Relaxed structures from a DFT study of interstitial Ru in Si (Fd-3m)

They can include metastable forms and reference structures, such as a clean host or a free molecule. Learned potentials proposed many of the starting structures, and made any amorphous part.

A periodic cell (RuSi256, net moment 2 μB), relaxed in r2SCAN:
257
Lattice="-10.8885 10.8885 10.8885 10.8885 -10.8885 10.8885 10.8885 10.8885 -10.8885" pbc="T T T"
Si 9.526 9.527 -9.527
Si 10.887 8.166 -8.166
Si 8.165 10.889 -8.166
Si 9.526 6.805 -6.804
Si 6.804 9.527 -6.805
Si 5.443 5.444 -5.443
Si 10.889 5.443 -5.445
Si 8.165 8.166 -5.443
Si 5.442 10.888 -5.443
Si 8.161 13.607 -5.444
Si 4.081 4.083 -4.082
Si 9.526 4.084 -4.084
Si 6.803 6.806 -4.081
Si 12.25 6.805 -4.085
Si 4.082 9.528 -4.082
Si 9.526 9.528 -4.082
Si 6.802 12.247 -4.082
Si 4.082 14.972 -4.082
Si 10.884 2.725 -2.718
Si 16.329 2.733 -2.71
Si 2.722 5.446 -2.72
Si 8.165 5.444 -2.724
Si 13.61 5.443 -2.723
Si 5.442 8.167 -2.719
Si 10.891 8.167 -2.725
Si 2.722 10.888 -2.719
Si 8.163 10.888 -2.72
Si 5.442 13.609 -2.72
Si 4.081 1.361 -1.36
Si 9.526 1.36 -1.36
Si 1.361 4.083 -1.361
Si 6.806 4.077 -1.367
Si 12.25 4.084 -1.36
Si 4.081 6.808 -1.357
Si 9.533 6.803 -1.367
Si 1.362 9.526 -1.357
Si 6.801 9.529 -1.357
Si 4.083 12.247 -1.357
Si 9.526 12.248 -1.361
Si 6.803 14.972 -1.361
Si 0.003 0 0.004
Si 5.443 0.001 0.001
Si 10.889 -0.001 -0.001
Si 2.722 2.723 0.002
Si 8.165 2.72 0
Si 13.61 2.721 0
Si 5.44 5.433 -0.01
Si 10.889 5.444 0
Si 2.718 8.164 0.011
Si 8.176 8.169 -0.01
Si 5.446 10.891 0.011
Si 10.886 10.888 0.002
Si 2.724 13.622 -0.01
Si -0.002 16.335 0
Si 5.442 16.332 0.002
Si 6.835 6.774 1.33
Si 1.328 12.281 1.33
Si 4.082 -1.361 1.362
Si 9.526 -1.36 1.361
Si 14.97 -1.361 1.361
Si 1.362 1.362 1.364
Si 6.803 1.362 1.363
Si 12.25 1.359 1.361
Si 17.691 1.36 1.361
Si -1.363 4.083 1.363
Si 4.081 4.086 1.364
Si 9.533 4.077 1.36
Si 14.97 4.083 1.361
Si 1.355 6.801 1.357
Si 12.247 6.806 1.363
Si -1.359 9.526 1.364
Si 4.082 9.528 1.362
Si 9.523 9.529 1.364
Si 6.809 12.255 1.357
Si 4.083 14.969 1.364
Si 1.361 17.693 1.363
Si 5.442 -2.722 2.724
Si 10.887 -2.722 2.722
Si 16.33 -2.721 2.723
Si 2.722 0 2.724
Si 8.165 0.001 2.723
Si 13.61 -0.001 2.722
Si 0 2.723 2.723
Si 5.442 2.724 2.724
Si 10.891 2.718 2.723
Si 16.331 2.722 2.722
Si -2.722 5.446 2.723
Si 8.176 5.433 2.726
Si 13.609 5.444 2.723
Si 2.718 5.455 2.72
Si 5.492 8.117 2.673
Si 0.009 8.164 2.72
Si 10.885 8.167 2.724
Si -2.721 10.888 2.724
Si 2.672 10.938 2.673
Si 8.155 10.891 2.72
Si -0.012 13.622 2.725
Si 5.446 13.6 2.72
Si 2.722 16.331 2.724
Si 4.082 -4.084 4.084
Si 9.526 -4.083 4.083
Si 14.97 -4.083 4.084
Si 1.36 -1.361 4.084
Si 6.804 -1.361 4.084
Si 12.248 -1.361 4.084
Si -1.362 1.361 4.083
Si 4.082 1.362 4.084
Si 9.526 1.362 4.084
Si 14.97 1.361 4.084
Si -4.084 4.083 4.083
Si 1.362 4.086 4.082
Si 6.801 4.086 4.085
Si 12.248 4.083 4.084
Si -1.359 6.808 4.082
Si 4.082 6.806 4.084
Si 9.523 6.808 4.085
Si -4.084 9.528 4.084
Si 1.36 9.527 4.084
Ru 4.082 9.528 4.083
Si 6.804 9.528 4.084
Si -1.359 12.247 4.085
Si 4.082 12.25 4.084
Si 9.523 12.247 4.083
Si -4.084 14.972 4.084
Si 1.363 14.969 4.085
Si 6.801 14.969 4.083
Si 10.891 -5.44 5.445
Si 2.722 -2.722 5.444
Si 8.165 -2.722 5.445
Si 13.61 -2.721 5.445
Si -0.001 0.001 5.445
Si 5.442 0 5.444
Si 10.887 0 5.445
Si 2.722 2.724 5.444
Si 8.163 2.723 5.444
Si 13.609 2.722 5.445
Si -5.445 5.444 5.445
Si -0.012 5.433 5.442
Si 10.886 5.446 5.444
Si 5.446 5.455 5.447
Si -2.721 8.167 5.444
Si 8.155 8.164 5.448
Si -5.445 10.888 5.444
Si 0.01 10.891 5.447
Si 10.885 10.888 5.444
Si -2.722 13.609 5.444
Si 2.718 13.6 5.448
Si 5.442 16.331 5.444
Si 2.671 8.117 5.494
Si 5.492 10.938 5.494
Si 9.533 -6.798 6.808
Si 6.803 -4.084 6.805
Si 12.25 -4.081 6.807
Si 4.082 -1.361 6.806
Si 9.526 -1.361 6.806
Si 1.361 1.362 6.805
Si 6.802 1.362 6.804
Si 12.249 1.36 6.807
Si -1.369 4.076 6.808
Si 4.083 4.086 6.803
Si 9.526 4.083 6.804
Si -4.083 6.806 6.805
Si 1.329 6.774 6.837
Si 6.809 6.801 6.811
Si 12.248 6.808 6.804
Si -6.806 9.527 6.806
Si -1.359 9.529 6.803
Si 4.082 9.528 6.806
Si 9.523 9.526 6.803
Si -4.084 12.247 6.804
Si 1.355 12.255 6.811
Si 6.835 12.281 6.837
Si 4.081 14.969 6.803
Si 10.889 -8.166 8.167
Si 8.165 -5.442 8.167
Si 5.443 -2.722 8.167
Si 10.889 -2.721 8.168
Si 2.721 0.001 8.167
Si 8.161 0 8.163
Si -0.002 2.72 8.167
Si 5.442 2.723 8.165
Si 10.887 2.723 8.165
Si -2.726 5.444 8.167
Si 2.724 5.433 8.178
Si 8.168 5.441 8.17
Si 13.61 5.448 8.163
Si -5.445 8.166 8.167
Si -0.012 8.169 8.178
Si 5.446 8.164 8.157
Si 10.886 8.167 8.165
Si -8.168 10.888 8.167
Si -2.722 10.888 8.165
Si 2.718 10.891 8.157
Si 8.176 10.886 8.178
Si -5.446 13.607 8.163
Si 9.533 -9.525 9.535
Si 6.806 -6.798 9.535
Si 4.081 -4.083 9.528
Si 9.526 -4.081 9.528
Si 1.36 -1.36 9.528
Si 6.804 -1.361 9.528
Si 4.082 1.361 9.528
Si 9.519 1.363 9.521
Si 1.358 4.076 9.535
Si 6.802 4.083 9.528
Si 12.246 4.09 9.521
Si -6.806 6.805 9.528
Si -1.369 6.803 9.535
Si 4.083 6.808 9.525
Si 9.526 6.807 9.528
Si -9.529 9.527 9.528
Si -4.084 9.528 9.528
Si 1.362 9.529 9.525
Si 6.801 9.526 9.525
Si 4.081 12.247 9.525
Si 8.165 -8.166 10.891
Si 5.443 -5.44 10.893
Si 10.884 -5.447 10.886
Si 2.72 -2.722 10.889
Si 8.166 -2.721 10.891
Si 5.443 0 10.889
Si 10.876 -0.003 10.878
Si -2.72 2.725 10.886
Si 2.721 2.718 10.893
Si 8.163 2.723 10.889
Si -0.002 5.444 10.891
Si 5.442 5.446 10.888
Si -8.168 8.166 10.889
Si -2.727 8.167 10.893
Si 2.722 8.167 10.887
Si 8.163 8.167 10.888
Si 5.442 10.888 10.887
Si 4.082 4.083 12.25
Si 9.519 4.09 12.248
Si 1.361 6.807 12.249
Si 6.802 6.808 12.25
Si 6.805 -4.081 12.252
Si 4.082 -1.361 12.25
Si 1.359 1.359 12.252
Si 6.805 1.36 12.251
Si -1.362 4.084 12.252
Si -4.087 6.805 12.252
Si 5.443 -2.721 13.612
Si 2.721 -0.001 13.612
Si -0.002 2.721 13.612
Si 5.443 2.722 13.611
Si -2.725 5.443 13.612
Si 2.721 5.444 13.611
Si 8.161 5.448 13.611
Si 4.082 -4.083 14.972
Si 1.359 -1.361 14.972
Si 4.082 1.361 14.972
Si 1.359 4.083 14.972
Si 2.721 -2.721 16.332
Si -2.712 2.733 16.331
Si 2.72 2.722 16.333
Si 1.359 1.36 17.693

A periodic cell (RuSi256, charge -1, net moment 1 μB), relaxed in r2SCAN:
257
Lattice="-10.8885 10.8885 10.8885 10.8885 -10.8885 10.8885 10.8885 10.8885 -10.8885" pbc="T T T"
Si 9.528 9.527 -9.526
Si 10.891 8.168 -8.164
Si 8.166 10.888 -8.165
Si 9.528 6.806 -6.805
Si 6.803 9.529 -6.804
Si 6.804 14.971 -6.805
Si 5.443 5.444 -5.445
Si 10.889 5.444 -5.443
Si 8.166 8.167 -5.444
Si 9.527 4.083 -4.082
Si 14.977 4.088 -4.087
Si 6.804 6.806 -4.083
Si 12.253 6.808 -4.086
Si 9.528 9.529 -4.084
Si 6.803 12.248 -4.084
Si 5.447 2.719 -2.719
Si 10.887 2.721 -2.719
Si 16.336 2.724 -2.725
Si 2.731 5.437 -2.721
Si 8.165 5.444 -2.721
Si 13.613 5.446 -2.724
Si 5.44 8.168 -2.723
Si 10.891 8.169 -2.724
Si 8.166 10.888 -2.722
Si 5.441 13.608 -2.724
Si 4.088 1.357 -1.356
Si 9.527 1.361 -1.356
Si 1.364 4.08 -1.359
Si 6.808 4.08 -1.358
Si 12.252 4.084 -1.363
Si 4.087 6.803 -1.359
Si 9.528 6.809 -1.365
Si 1.37 9.525 -1.35
Si 6.804 9.527 -1.361
Si 4.078 12.247 -1.363
Si 6.803 14.968 -1.365
Si 4.079 17.692 -1.363
Si 0 0.001 0
Si 5.451 0.001 0.012
Si 10.881 -0.002 0.012
Si 16.331 -0.001 0
Si 2.724 2.72 0.002
Si 8.166 2.719 0.007
Si 13.62 2.723 -0.007
Si 0.003 5.438 0.006
Si 5.447 5.443 0.001
Si 10.891 5.45 -0.005
Si 2.731 8.165 0.007
Si 8.165 8.166 0
Si 5.443 10.889 0
Si 2.718 13.609 -0.001
Si 5.44 16.327 -0.005
Si 2.712 19.054 -0.007
Si 9.514 -1.354 1.382
Si 14.967 -1.358 1.364
Si 1.364 1.358 1.364
Si 6.817 1.354 1.382
Si 12.258 1.363 1.351
Si 17.692 1.361 1.362
Si -1.36 4.079 1.365
Si 4.086 4.082 1.363
Si 9.528 4.093 1.352
Si 14.975 4.085 1.359
Si 1.364 6.804 1.364
Si 6.808 6.802 1.364
Si 12.253 6.808 1.36
Si 4.088 9.526 1.367
Si 9.527 9.526 1.362
Si 1.354 12.246 1.356
Si 6.805 12.25 1.362
Si 4.079 14.969 1.36
Si 1.356 17.692 1.359
Si 16.329 -2.72 2.725
Si 2.73 0.002 2.726
Si 13.601 -0.002 2.726
Si 0.002 2.72 2.725
Si 5.451 2.725 2.72
Si 10.915 2.748 2.696
Si 16.329 2.72 2.724
Si -2.724 5.444 2.722
Si 2.724 5.443 2.724
Si 8.166 5.438 2.725
Si 13.62 5.451 2.721
Si -0.001 8.167 2.72
Si 5.447 8.164 2.726
Si 10.887 8.164 2.724
Si 2.72 10.889 2.72
Si 8.166 10.888 2.723
Si -0.004 13.607 2.72
Si 5.444 13.613 2.724
Si -2.722 16.333 2.722
Si 2.712 16.326 2.721
Si 8.166 0 2.753
Si 6.746 -1.411 4.034
Si 9.586 1.411 4.034
Si 9.514 -4.063 4.09
Si 14.967 -4.081 4.086
Si 1.367 -1.36 4.084
Si 12.228 -1.361 4.083
Si -1.36 1.36 4.085
Si 4.104 1.361 4.083
Si 14.965 1.36 4.084
Si 1.364 4.08 4.086
Si 6.817 4.063 4.09
Si 12.258 4.094 4.081
Si -1.362 6.805 4.083
Si 4.088 6.8 4.087
Si 9.527 6.8 4.084
Si -4.082 9.53 4.082
Si 1.361 9.526 4.083
Si 6.806 9.526 4.086
Si -1.363 12.247 4.082
Si 4.082 12.25 4.082
Si -4.084 14.971 4.083
Si 1.355 14.966 4.082
Si 4.073 17.683 4.081
Si 5.45 -5.433 5.446
Si 10.881 -5.433 5.443
Si 2.73 -2.719 5.446
Si 8.166 -2.692 5.445
Si 13.601 -2.719 5.443
Si 0.003 0 5.445
Si 5.454 0 5.445
Ru 8.166 0 5.444
Si 10.878 0 5.445
Si 16.328 0 5.445
Si -2.723 2.721 5.445
Si 2.73 2.719 5.443
Si 8.166 2.692 5.445
Si 13.601 2.719 5.446
Si -5.446 5.444 5.446
Si 0 5.444 5.444
Si 5.451 5.433 5.443
Si 10.881 5.433 5.446
Si -2.723 8.167 5.445
Si 2.723 8.164 5.444
Si 8.166 8.163 5.445
Si 13.608 8.164 5.445
Si -5.446 10.888 5.445
Si 0 10.888 5.445
Si 5.443 10.888 5.445
Si -2.723 13.61 5.445
Si 2.723 13.613 5.445
Si 9.527 -6.8 6.806
Si 6.817 -4.063 6.799
Si 12.258 -4.094 6.808
Si 4.104 -1.361 6.806
Si 14.965 -1.36 6.805
Si 1.367 1.36 6.805
Si 12.228 1.361 6.806
Si -1.361 4.082 6.806
Si 4.073 4.094 6.808
Si 9.514 4.063 6.799
Si 14.967 4.08 6.803
Si -4.084 6.805 6.807
Si 1.355 6.811 6.807
Si 6.804 6.8 6.806
Si 12.243 6.8 6.802
Si -6.807 9.526 6.806
Si -1.363 9.53 6.807
Si 4.082 9.527 6.807
Si 9.525 9.526 6.803
Si -4.082 12.247 6.807
Si 1.361 12.251 6.806
Si 6.806 12.251 6.803
Si -6.8 14.966 6.807
Si 9.586 -1.411 6.855
Si 6.746 1.411 6.855
Si 8.166 0 8.136
Si 10.887 -8.164 8.166
Si 8.166 -5.438 8.164
Si 5.451 -2.725 8.17
Si 10.915 -2.748 8.193
Si 2.73 -0.002 8.163
Si 13.601 0.002 8.163
Si 0.002 2.72 8.165
Si 5.416 2.748 8.193
Si 10.881 2.725 8.17
Si -2.722 5.444 8.167
Si 8.165 5.438 8.164
Si 13.607 5.443 8.165
Si 2.712 5.451 8.168
Si -5.444 8.167 8.169
Si -0.004 8.17 8.169
Si 5.444 8.164 8.166
Si 10.884 8.164 8.163
Si -8.165 10.889 8.169
Si -2.723 10.888 8.171
Si 2.72 10.888 8.169
Si 8.166 10.888 8.166
Si 9.527 -9.526 9.528
Si 6.808 -6.803 9.525
Si 4.086 -4.082 9.526
Si 9.528 -4.093 9.538
Si 1.364 -1.358 9.525
Si 6.817 -1.354 9.507
Si -1.361 1.361 9.527
Si 4.073 1.363 9.538
Si 9.514 1.354 9.507
Si 1.356 4.085 9.53
Si 6.803 4.093 9.538
Si 12.246 4.082 9.527
Si -1.365 6.808 9.531
Si 4.079 6.808 9.529
Si 9.523 6.802 9.525
Si -4.084 9.527 9.533
Si 1.354 9.531 9.533
Si 6.805 9.526 9.528
Si 12.243 9.526 9.522
Si 4.088 12.251 9.522
Si 8.165 -8.166 10.889
Si 5.447 -5.443 10.888
Si 2.724 -2.72 10.888
Si 8.166 -2.719 10.883
Si 0 -0.001 10.889
Si 5.451 -0.002 10.878
Si 10.881 0.001 10.878
Si -2.722 2.723 10.889
Si 2.712 2.723 10.896
Si 8.165 2.719 10.883
Si -0.004 5.445 10.89
Si 5.44 5.45 10.895
Si 10.885 5.443 10.888
Si -2.723 8.169 10.895
Si 2.718 8.168 10.89
Si 8.167 8.166 10.889
Si 6.808 -4.08 12.247
Si 4.088 -1.357 12.245
Si 9.527 -1.361 12.245
Si 6.804 1.361 12.245
Si 9.523 4.08 12.247
Si -4.085 6.796 12.24
Si -6.815 9.525 12.239
Si 1.355 1.362 12.255
Si -1.365 4.086 12.253
Si 4.079 4.084 12.253
Si 1.357 6.807 12.251
Si 6.803 6.809 12.254
Si 5.447 -2.719 13.609
Si 2.723 -0.001 13.609
Si 8.166 0 13.607
Si -0.004 2.724 13.614
Si 5.444 2.721 13.608
Si 2.718 5.445 13.613
Si -2.723 5.45 13.614
Si -5.473 8.14 13.585
Si -0.008 8.164 13.608
Si 4.088 -4.078 14.971
Si 1.361 -1.362 14.971
Si -1.363 1.363 14.974
Si 4.082 1.362 14.971
Si -4.084 4.088 14.972
Si 1.355 4.088 14.976
Si 0 0 16.333
Si -2.723 2.726 16.333
Si 2.72 2.724 16.333
Si 1.361 1.362 17.695
